Relaxed structures from a DFT study of Cl on O's site in a stack of amorphous Al2O3 between W(110) electrodes with 6.2 more O per nm²

They can include metastable forms and reference structures, such as a clean host or a free molecule. Learned potentials proposed many of the starting structures, and made any amorphous part.

A periodic cell (Al66ClO112W80), relaxed in r2SCAN:
259
Lattice="10.3903 0 0 -0.9665 10.9352 0 0.2203 -0.4904 27.9733" pbc="T T T"
W 0.544 2.846 0.039
W 5.214 6.952 0.023
W 3.161 2.218 0.118
W 5.671 4.158 0.072
W 2.672 7.638 0.059
W 6.553 7.99 2.129
W 8.969 10.059 2.118
W 6.292 10.71 2.138
W 4.624 0.471 2.187
W 1.976 1.161 2.213
W 9.671 1.873 2.167
W 7.053 2.519 2.198
W 4.358 3.222 2.222
W 1.7 3.927 2.172
W 9.433 4.605 2.15
W 6.788 5.247 2.172
W 4.122 5.946 2.236
W 1.463 6.651 2.179
W 9.218 7.329 2.151
W 3.886 8.681 2.238
W 1.233 9.379 2.157
W 0.743 0.143 4.409
W 8.484 0.825 4.408
W 5.813 1.507 4.439
W 3.16 2.183 4.447
W 0.501 2.879 4.432
W 8.226 3.566 4.43
W 2.918 4.922 4.444
W 0.255 5.607 4.409
W 7.99 6.288 4.392
W 5.335 6.953 4.43
W 2.661 7.665 4.446
W 0.011 8.353 4.393
W 7.746 9.03 4.371
W 5.09 9.707 4.417
W 5.589 4.233 4.45
W 2.43 10.397 4.456
W 1.471 6.624 6.647
W 9.203 7.313 6.566
W 6.519 7.988 6.586
W 8.971 10.098 6.612
W 6.297 10.768 6.607
W 4.62 0.49 6.722
W 1.962 1.164 6.743
W 9.683 1.871 6.679
W 7.054 2.541 6.67
W 4.363 3.209 6.694
W 1.685 3.902 6.661
W 9.442 4.6 6.676
W 6.788 5.257 6.73
W 4.122 5.955 6.693
W 3.861 8.687 6.694
W 1.253 9.405 6.679
W -0.019 8.295 8.644
W 7.746 9.048 8.6
W 3.157 2.202 8.842
W 2.83 4.88 8.841
W 5.223 9.728 8.771
W 8.461 0.969 8.882
W 5.751 1.526 8.909
W 5.607 4.147 8.877
W 0.14 5.698 8.885
W 7.975 6.417 8.86
W 5.317 7.092 8.905
W 2.585 7.658 8.938
W 0.739 0.225 9.04
W 0.485 2.87 8.992
W 8.218 3.65 8.99
W 2.388 10.289 9.137
O 4.455 5.256 10.137
O 6.819 0.422 10.248
O 1.774 5.981 10.205
O 2.155 3.448 10.263
O 4.212 1.164 10.45
O -0.304 4.212 10.353
Cl 9.217 9.353 10.443
O 10.007 1.373 10.473
O 6.809 6.684 10.452
O 2.006 -0.16 10.633
O 7.054 3.868 10.571
O 2.66 8.858 10.877
Al 4.393 8.39 10.989
Al 1.122 4.422 11.603
Al 6.886 -0.019 11.925
Al 4.279 5.34 11.867
Al 1.244 9.569 11.964
Al 4.038 1.091 12.24
O 4.939 6.962 12.2
O 5.315 9.303 12.231
Al 9.8 1.642 12.313
Al 6.835 6.859 12.251
O 8.551 0.036 12.398
Al 7.23 3.969 12.411
O 0.826 2.805 12.496
O 5.38 4.206 12.53
O 8.192 8.018 12.457
O 2.72 5.284 12.621
O 0.713 7.96 12.555
Al 8.652 9.652 12.551
O 8.349 2.599 12.735
O 0.341 5.56 12.75
O 7.992 5.57 12.665
O 5.727 0.879 12.922
Al 9.458 6.733 12.881
O 2.41 10.517 12.983
O -0.25 10.312 13.077
O 3.491 2.527 13.165
Al 1.785 6.708 13.225
Al 4.997 8.224 13.691
Al 1.836 2.553 13.895
O 3.226 8.045 13.851
Al 4.923 3.407 14.095
O 9.941 1.267 14.227
O 6.399 7.214 14.17
O 6.773 3.675 14.307
Al 8.402 2.148 14.511
Al 2.505 9.53 14.506
O 9.319 7.322 14.606
Al 5.767 0.369 14.672
Al 0.761 -0.046 14.849
O 5.391 9.589 14.831
O 2.082 1.147 14.94
O 1.564 6.53 15.069
O 4.886 1.935 15.219
O 1.444 3.701 15.22
O 0.929 9.262 15.163
O 4.107 4.507 15.329
Al 7.709 7.327 15.344
O 7.198 1.168 15.431
O 8.94 3.49 15.556
Al 2.431 5.098 15.584
O 3.332 10.599 15.648
Al 7.486 4.433 15.736
Al 0.313 7.691 15.655
Al 3.387 1.142 16.128
Al 0.064 3.569 16.416
O 7.912 5.965 16.413
O 7.378 8.687 16.436
Al 5.675 9.149 16.549
O -0.791 10.551 16.491
Al 6.143 2.044 16.694
O 6.273 3.785 16.781
Al 4.614 4.281 17.141
O 4.489 8.026 17.133
O 9.808 7.79 17.213
O 0.201 5.122 17.256
O 2.849 5.214 17.327
Al 8.774 9.276 17.408
O 0.131 2.292 17.489
O 4.367 2.295 17.492
O 2.413 0.716 17.593
O 5.364 10.226 17.937
Al 0.513 0.71 17.974
Al 9.109 6.116 17.983
O 7.127 1.717 18.083
Al 3.784 6.758 18.144
O 5.195 5.625 18.203
O 2.416 8.262 18.384
O 8.24 10.533 18.502
Al 1.464 5.253 18.641
Al 3.882 9.348 18.604
O 8.214 4.569 18.702
Al 3.539 1.318 18.779
Al 7.63 0.239 18.946
O 7.836 6.955 19.113
Al 7.698 2.962 19.233
Al 6.635 5.396 19.272
O 0.217 6.419 19.319
Al 0.993 8.064 19.435
O 4.182 -0.122 19.619
O 2.908 6.058 19.582
O -0.048 9.395 19.614
O 6.074 3.609 19.741
O 0.947 1.093 19.77
O 0.915 4.075 19.837
O 4.557 8.254 19.905
O 3.321 2.579 19.962
O 8.447 1.645 20.096
Al 1.576 2.586 20.42
O 6.164 10.524 20.612
Al 0.877 -0.328 20.847
Al 3.34 7.219 20.82
Al -0.186 5.218 20.878
Al 7.862 7.145 20.897
Al 4.837 3.182 20.967
O 6.48 5.995 20.999
O 1.773 8 21.084
Al 5.499 9.007 21.289
Al 4.015 0.055 21.45
O 9.014 4.088 21.437
Al 8.316 0.638 21.503
O 9.455 6.804 21.549
O 3.934 4.54 21.79
O 9.801 -0.297 21.867
O 2.266 0.172 21.923
O 4.835 1.595 21.868
O 7.163 8.468 21.875
O 1.148 5.565 22.037
O 3.996 9.638 22.131
O 1.663 2.763 22.18
O 4.389 7.153 22.248
O 6.166 3.737 22.335
Al 5.393 5.531 22.385
Al 0.714 7.319 22.385
Al 2.326 4.385 22.521
Al 7.917 3.482 22.561
O 7.597 1.708 22.698
Al 8.479 9.146 23.116
O -0.107 8.678 23.194
Al 5.886 2.021 23.285
Al 1.522 1.331 23.399
Al 3.628 8.418 23.51
O 2.168 7.245 23.719
O 5.911 5.838 24.062
O 7.574 10.421 24.148
O 5.699 0.486 24.246
O 0.007 2.146 24.196
O 3.084 1.641 24.271
O 8.033 3.812 24.31
O 2.572 4.535 24.254
O 8.141 7.786 24.344
O 0.939 -0.072 24.449
O 5.288 8.638 24.359
O 2.54 9.661 24.389
O 5.277 3.127 24.63
O -0.105 5.336 24.655
Al 0.785 9.255 24.747
Al 5.941 10.268 24.825
Al 4.063 0.302 24.905
Al 9.712 3.623 24.922
Al 1.579 6.028 24.922
Al 6.506 7.311 24.904
Al 3.539 3.236 24.995
Al 9.753 0.57 25.089
Al 6.494 4.469 25.211
Al 9.21 6.702 25.372
O 0.411 7.591 25.557
O 7.649 5.84 25.852
O 8.659 1.571 26.165
O 5.122 4.876 26.53
O 8.772 10.188 26.535
O 6.871 -0.355 26.594
O 4.261 0.492 26.644
O 2.749 3.005 26.551
O 2.171 5.738 26.594
O 6.335 7.921 26.625
O 1.038 9.678 26.615
O 10.19 3.592 26.661
W 0.235 7.852 27.737
W 8.356 2.93 27.825
W 8.632 0.352 27.857
W 5.946 1.005 27.946
W 3.21 4.463 27.928
W 8.21 5.766 27.885
W 8.108 8.427 27.906
W 2.649 9.763 27.946
W 0.875 -0.235 27.954
W 0.394 5.228 27.961
W 5.27 9.109 27.97

A periodic cell (Al66ClO112W80), relaxed in r2SCAN:
259
Lattice="10.3903 0 0 -0.9665 10.9352 0 0.2203 -0.4904 27.9733" pbc="T T T"
W 0.561 2.865 0.026
W 5.228 6.969 0.023
W 3.177 2.237 0.118
W 5.681 4.173 0.074
W 2.685 7.656 0.053
W 9.444 4.621 2.143
W 9.228 7.346 2.147
W 6.563 8.011 2.131
W 8.978 10.078 2.116
W 6.302 10.73 2.136
W 4.637 0.49 2.185
W 1.986 1.182 2.205
W 9.679 1.892 2.164
W 7.063 2.536 2.197
W 4.369 3.241 2.222
W 1.709 3.947 2.166
W 6.798 5.267 2.173
W 4.136 5.965 2.237
W 1.475 6.67 2.171
W 3.899 8.7 2.233
W 1.244 9.398 2.153
W 0.75 0.165 4.406
W 8.496 0.845 4.408
W 5.826 1.527 4.44
W 3.171 2.207 4.44
W 0.517 2.899 4.421
W 8.234 3.583 4.426
W 2.932 4.945 4.438
W 0.267 5.628 4.401
W 7.998 6.309 4.391
W 5.351 6.979 4.44
W 2.682 7.687 4.438
W 0.022 8.375 4.379
W 7.757 9.048 4.374
W 5.108 9.727 4.422
W 2.442 10.422 4.44
W 5.602 4.252 4.457
W 1.491 6.649 6.619
W 9.21 7.329 6.554
W 6.554 8.02 6.626
W 1.286 9.431 6.637
W 8.977 10.12 6.613
W 6.308 10.768 6.613
W 4.631 0.514 6.712
W 1.97 1.191 6.734
W 9.677 1.892 6.681
W 7.068 2.548 6.696
W 4.371 3.237 6.689
W 1.696 3.92 6.653
W 9.455 4.611 6.653
W 6.8 5.276 6.726
W 4.138 5.977 6.698
W 3.88 8.707 6.693
W 0.011 8.343 8.562
W 7.811 9.105 8.692
W 2.839 4.891 8.836
W 7.991 6.396 8.844
W 5.247 9.733 8.786
W 0.718 0.241 8.923
W 8.524 0.864 8.891
W 5.739 1.528 8.882
W 3.169 2.214 8.853
W 5.628 4.153 8.887
W 0.172 5.681 8.854
W 5.35 7.107 8.922
W 2.607 7.667 8.928
W 0.522 2.889 8.998
W 8.242 3.724 8.99
W 2.39 10.294 9.117
O 4.458 5.253 10.139
O 6.793 0.468 10.241
O 1.794 6.049 10.164
O 2.173 3.478 10.281
O 10.028 1.399 10.424
O -0.271 4.231 10.36
O 4.118 1.107 10.471
O 6.81 6.66 10.469
O 0.871 10.58 10.519
O 7.064 3.799 10.576
Cl 9.232 8.421 10.62
O 2.64 8.84 10.856
Al 4.38 8.399 11.005
Al 1.108 4.393 11.639
Al 6.87 -0.03 11.903
Al 4.265 5.328 11.867
Al 1.187 9.538 11.934
O 4.913 6.961 12.194
O 8.565 0.043 12.254
Al 4.031 1.079 12.257
Al 9.786 1.598 12.292
Al 6.791 6.846 12.286
O 5.284 9.304 12.258
Al 7.232 3.957 12.41
Al 8.628 9.626 12.389
O 0.817 2.77 12.5
O 5.381 4.211 12.539
O 2.697 5.266 12.608
O 0.708 7.951 12.624
O 8.354 2.591 12.727
O 7.982 5.579 12.657
O 0.322 5.556 12.754
O 8.011 8.08 12.793
O 5.718 0.862 12.925
Al 9.431 6.728 12.947
O 2.355 10.507 12.937
O -0.297 10.312 12.981
O 3.491 2.521 13.174
Al 1.778 6.689 13.248
Al 4.972 8.196 13.724
O 3.2 8.036 13.84
Al 1.835 2.534 13.897
Al 4.925 3.395 14.104
O 9.89 1.213 14.206
O 6.779 3.651 14.306
O 6.263 7.078 14.273
Al 8.384 2.141 14.503
Al 2.449 9.518 14.46
Al 5.76 0.338 14.674
O 9.329 7.199 14.677
Al 0.711 -0.083 14.801
O 5.392 9.565 14.844
O 2.048 1.11 14.914
O 1.583 6.511 15.09
O 0.875 9.24 15.125
O 4.872 1.908 15.222
O 1.44 3.679 15.222
O 4.101 4.479 15.339
Al 7.671 7.292 15.324
O 7.185 1.151 15.428
O 8.937 3.478 15.552
Al 2.431 5.071 15.601
O 3.298 10.568 15.599
Al 7.48 4.422 15.745
Al 0.314 7.659 15.678
Al 3.362 1.107 16.103
Al 0.055 3.559 16.42
O 7.89 5.951 16.439
O 7.382 8.661 16.424
O -0.804 10.544 16.471
Al 5.681 9.117 16.553
Al 6.132 2.021 16.696
O 6.268 3.76 16.779
Al 4.612 4.252 17.153
O -0.569 7.787 17.241
O 4.488 8.009 17.151
O 0.198 5.114 17.257
O 2.846 5.188 17.34
Al 8.77 9.264 17.386
O 0.126 2.283 17.493
O 4.364 2.283 17.497
O 2.408 0.698 17.577
O 5.362 10.21 17.93
Al 0.503 0.695 17.96
Al 9.097 6.107 17.982
O 7.123 1.701 18.084
Al 3.781 6.733 18.147
O 5.191 5.6 18.211
O 2.41 8.247 18.384
O 8.242 10.518 18.491
Al 1.458 5.24 18.647
Al 3.88 9.328 18.6
O 8.213 4.555 18.708
Al 3.529 1.303 18.771
Al 7.633 0.224 18.939
O 7.83 6.941 19.121
Al 7.696 2.948 19.229
Al 6.635 5.385 19.278
O 0.213 6.403 19.328
Al 0.984 8.053 19.432
O 4.178 -0.135 19.613
O 2.906 6.047 19.588
O -0.053 9.381 19.631
O 6.077 3.594 19.747
O 0.955 1.079 19.761
O 0.913 4.063 19.842
O 4.557 8.247 19.911
O 3.319 2.565 19.959
O 8.458 1.637 20.088
Al 1.574 2.573 20.417
O 6.165 10.522 20.607
Al 0.879 -0.335 20.848
Al 3.337 7.213 20.822
Al -0.188 5.213 20.88
Al 7.859 7.137 20.902
Al 4.832 3.171 20.963
O 6.477 5.986 21.006
O 1.771 7.994 21.082
Al 5.5 9.008 21.285
Al 4.015 0.049 21.443
O 9.017 4.083 21.445
Al 8.317 0.638 21.498
O 9.451 6.798 21.555
O 3.932 4.529 21.789
O 9.801 -0.296 21.868
O 2.267 0.168 21.924
O 4.834 1.589 21.869
O 7.161 8.466 21.875
O 1.147 5.561 22.04
O 3.999 9.636 22.13
O 1.663 2.756 22.177
O 6.163 3.732 22.343
O 4.38 7.143 22.255
Al 5.388 5.524 22.388
Al 0.711 7.317 22.382
Al 2.323 4.378 22.516
Al 7.915 3.479 22.563
O 7.597 1.706 22.695
Al 8.479 9.149 23.112
O -0.107 8.679 23.191
Al 5.884 2.022 23.283
Al 1.524 1.329 23.395
Al 3.629 8.416 23.508
O 2.163 7.25 23.721
O 5.911 5.839 24.064
O 5.701 0.489 24.246
O 0.011 2.15 24.197
O 7.577 10.422 24.15
O 3.082 1.641 24.274
O 8.033 3.812 24.312
O 2.569 4.533 24.252
O 8.14 7.789 24.341
O 0.94 -0.071 24.446
O 5.289 8.64 24.359
O 2.544 9.663 24.389
O 5.274 3.128 24.636
O -0.104 5.343 24.653
Al 0.788 9.257 24.739
Al 5.943 10.27 24.823
Al 4.066 0.305 24.904
Al 9.714 3.628 24.918
Al 1.582 6.028 24.916
Al 6.506 7.315 24.9
Al 3.534 3.235 24.995
Al 9.756 0.575 25.085
Al 6.494 4.471 25.211
Al 9.212 6.707 25.365
O 0.407 7.601 25.558
O 7.654 5.845 25.853
O 8.67 1.582 26.165
O 5.124 4.885 26.534
O 8.779 10.198 26.536
O 6.88 -0.342 26.592
O 4.269 0.506 26.643
O 2.74 3.015 26.555
O 2.183 5.756 26.589
O 6.344 7.933 26.622
O 1.046 9.69 26.612
O 10.194 3.608 26.658
W 0.242 7.868 27.729
W 8.365 2.944 27.822
W 0.885 -0.218 27.949
W 8.645 0.367 27.857
W 5.957 1.02 27.943
W 3.225 4.485 27.924
W 8.218 5.781 27.883
W 8.114 8.439 27.905
W 2.658 9.78 27.942
W 0.405 5.247 27.958
W 5.281 9.125 27.966

A periodic cell (Al66ClO112W80), relaxed in r2SCAN:
259
Lattice="10.3903 0 0 -0.9665 10.9352 0 0.2203 -0.4904 27.9733" pbc="T T T"
W 0.537 2.867 0.034
W 5.203 6.969 0.021
W 3.156 2.24 0.112
W 5.663 4.171 0.071
W 2.668 7.658 0.053
W 9.421 4.622 2.147
W 6.541 8.01 2.13
W 8.957 10.078 2.119
W 6.281 10.73 2.135
W 4.613 0.491 2.186
W 1.963 1.182 2.208
W 9.657 1.891 2.167
W 7.041 2.534 2.197
W 4.346 3.24 2.219
W 1.686 3.945 2.165
W 6.777 5.266 2.172
W 4.112 5.965 2.235
W 1.452 6.672 2.172
W 9.207 7.347 2.151
W 3.874 8.702 2.234
W 1.221 9.4 2.155
W 0.724 0.164 4.414
W 8.47 0.844 4.412
W 5.798 1.525 4.438
W 3.142 2.201 4.442
W 0.49 2.897 4.428
W 8.211 3.579 4.43
W 2.906 4.943 4.439
W 0.239 5.625 4.401
W 7.975 6.306 4.387
W 5.327 6.98 4.432
W 2.651 7.688 4.437
W -0.004 8.374 4.385
W 7.734 9.05 4.375
W 5.08 9.728 4.417
W 2.409 10.421 4.449
W 5.576 4.25 4.451
W 1.666 3.918 6.648
W 1.458 6.656 6.626
W 9.18 7.331 6.556
W 6.515 8.01 6.608
W 8.943 10.104 6.623
W 6.277 10.779 6.614
W 4.604 0.512 6.715
W 1.935 1.178 6.747
W 9.656 1.883 6.701
W 7.043 2.552 6.691
W 4.348 3.229 6.688
W 9.429 4.609 6.659
W 6.776 5.273 6.715
W 4.109 5.969 6.683
W 3.854 8.712 6.669
W 1.236 9.419 6.67
W -0.116 8.355 8.647
W 7.794 9.09 8.702
W 3.139 2.223 8.846
W 2.82 4.881 8.819
W 0.139 5.672 8.834
W 7.968 6.425 8.848
W 5.234 9.741 8.776
W 8.468 0.858 8.92
W 5.724 1.532 8.912
W 5.59 4.149 8.879
W 5.327 7.135 8.883
W 2.631 7.678 8.881
W 0.679 0.192 9.007
W 0.479 2.889 9.004
W 8.199 3.685 8.974
W 2.382 10.306 9.073
O 4.402 5.188 10.146
O 1.813 6.074 10.099
O 6.749 0.418 10.257
O 2.13 3.468 10.279
O 10.041 1.429 10.427
O -0.281 4.263 10.374
O 6.738 6.558 10.389
O 4.183 1.205 10.453
O 0.973 10.721 10.522
O 7.007 3.754 10.554
O 2.705 8.93 10.74
Cl 0.014 7.922 10.973
Al 4.392 8.374 11.027
Al 1.079 4.383 11.656
Al 8.749 9.545 11.755
Al 6.921 -0.045 11.941
Al 4.243 5.292 11.877
Al 1.289 9.617 11.922
O 8.635 -0.051 12.124
Al 6.757 6.824 12.194
O 4.897 6.93 12.164
Al 4.108 1.112 12.255
Al 9.758 1.509 12.305
O 8.091 8 12.279
O 5.276 9.3 12.283
Al 7.164 3.865 12.404
O 0.757 2.796 12.543
O 5.34 4.163 12.553
O 2.662 5.18 12.601
O 7.905 5.491 12.607
O 8.309 2.509 12.706
O 0.327 5.713 12.701
O -0.314 10.185 12.803
Al 9.247 6.639 12.861
O 2.465 10.555 12.892
O 5.79 0.898 12.956
O 1.529 8.229 13.012
O 3.503 2.506 13.207
Al 1.829 6.586 13.336
Al 5.135 8.272 13.814
Al 1.838 2.53 13.887
O 6.484 7.174 14.139
O 9.817 1.088 14.156
Al 4.909 3.364 14.162
O 6.765 3.611 14.293
O 3.545 7.869 14.283
Al 2.446 9.26 14.292
Al 8.372 2.088 14.502
O 9.323 7.343 14.514
Al 0.655 -0.201 14.698
Al 5.759 0.325 14.71
O 1.949 1.042 14.794
O 5.593 9.647 14.889
O 1.531 6.444 15.122
O 1.485 3.658 15.237
O 0.887 9.283 15.179
O 4.79 1.853 15.334
Al 7.748 7.339 15.35
O 4.13 4.485 15.374
O 3.296 10.429 15.429
O 7.15 1.208 15.475
O 8.992 3.473 15.461
Al 0.311 7.687 15.613
Al 7.532 4.414 15.684
Al 2.461 5.056 15.662
Al 3.275 0.862 15.908
Al 0.074 3.561 16.403
O 7.996 5.94 16.363
O 7.416 8.636 16.504
O -0.803 10.547 16.455
Al 5.743 9.181 16.6
Al 6.136 2.064 16.773
O 6.34 3.812 16.753
Al 4.685 4.266 17.2
O -0.559 7.765 17.181
O 4.567 8.077 17.241
O 0.236 5.095 17.268
O 2.884 5.233 17.376
Al 8.82 9.267 17.422
O 2.497 0.777 17.494
O 0.104 2.294 17.485
O 4.541 2.47 17.689
Al 0.513 0.712 17.914
O 5.384 10.308 17.939
Al 9.143 6.113 17.97
O 7.223 1.771 18.102
O 5.239 5.64 18.232
Al 3.821 6.766 18.159
O 2.45 8.275 18.405
O 8.276 10.541 18.503
Al 3.921 9.365 18.604
Al 3.601 1.385 18.716
O 8.266 4.602 18.72
Al 1.497 5.257 18.657
Al 7.685 0.285 18.946
O 7.865 6.973 19.116
Al 7.774 2.997 19.265
Al 6.676 5.416 19.295
O 0.248 6.426 19.319
Al 1.026 8.068 19.438
O 4.19 -0.086 19.587
O 2.942 6.085 19.612
O -0.049 9.375 19.596
O 1.003 1.078 19.707
O 6.153 3.639 19.795
O 0.936 4.081 19.852
O 4.59 8.307 19.945
O 3.328 2.573 19.982
O 8.539 1.68 20.116
Al 1.589 2.574 20.403
O 7.163 -0.347 20.615
Al 0.894 -0.321 20.806
Al 3.365 7.267 20.828
Al -0.176 5.238 20.871
Al 7.876 7.18 20.894
Al 4.851 3.195 20.95
O 6.495 6.033 21.02
O 1.786 8.028 21.097
Al 5.528 9.084 21.288
Al 4.024 0.089 21.413
O 9.017 4.119 21.442
Al 8.357 0.68 21.513
O 9.468 6.83 21.546
O 3.944 4.54 21.791
O 9.837 -0.27 21.866
O 2.273 0.183 21.905
O 4.854 1.616 21.866
O 7.18 8.512 21.873
O 1.15 5.581 22.045
O 4.01 9.678 22.133
O 1.65 2.764 22.17
O 4.367 7.155 22.281
O 6.171 3.767 22.366
Al 5.391 5.551 22.388
Al 0.72 7.336 22.381
Al 2.327 4.387 22.497
Al 7.92 3.514 22.563
O 7.612 1.739 22.704
Al 8.492 9.173 23.11
O -0.106 8.688 23.201
Al 5.894 2.051 23.281
Al 1.522 1.333 23.378
Al 3.63 8.441 23.502
O 2.154 7.276 23.738
O 5.908 5.863 24.072
O 7.582 10.445 24.145
O 0.012 2.16 24.203
O 2.566 4.545 24.24
O 5.708 0.519 24.251
O 3.08 1.654 24.262
O 8.035 3.834 24.318
O 8.134 7.807 24.343
O 0.942 -0.059 24.45
O 5.291 8.669 24.36
O 2.546 9.681 24.392
O 5.271 3.145 24.643
O -0.104 5.354 24.656
Al 0.792 9.266 24.739
Al 5.946 10.298 24.818
Al 4.068 0.324 24.894
Al 9.715 3.64 24.917
Al 1.585 6.03 24.906
Al 6.495 7.344 24.894
Al 3.528 3.246 24.983
Al 9.759 0.59 25.086
Al 6.487 4.492 25.202
Al 9.204 6.716 25.352
O 0.388 7.616 25.57
O 7.659 5.85 25.86
O 8.658 1.585 26.17
O 2.74 3.024 26.547
O 5.123 4.896 26.535
O 8.769 10.205 26.538
O 6.869 -0.339 26.593
O 4.253 0.51 26.64
O 2.165 5.758 26.589
O 6.329 7.931 26.626
O 1.035 9.694 26.618
O 10.172 3.616 26.664
W 0.221 7.873 27.722
W 8.345 2.942 27.822
W 8.626 0.367 27.858
W 5.936 1.02 27.942
W 3.204 4.484 27.923
W 8.204 5.787 27.883
W 8.097 8.439 27.912
W 2.643 9.785 27.943
W 0.868 -0.219 27.954
W 0.388 5.252 27.961
W 5.263 9.127 27.965
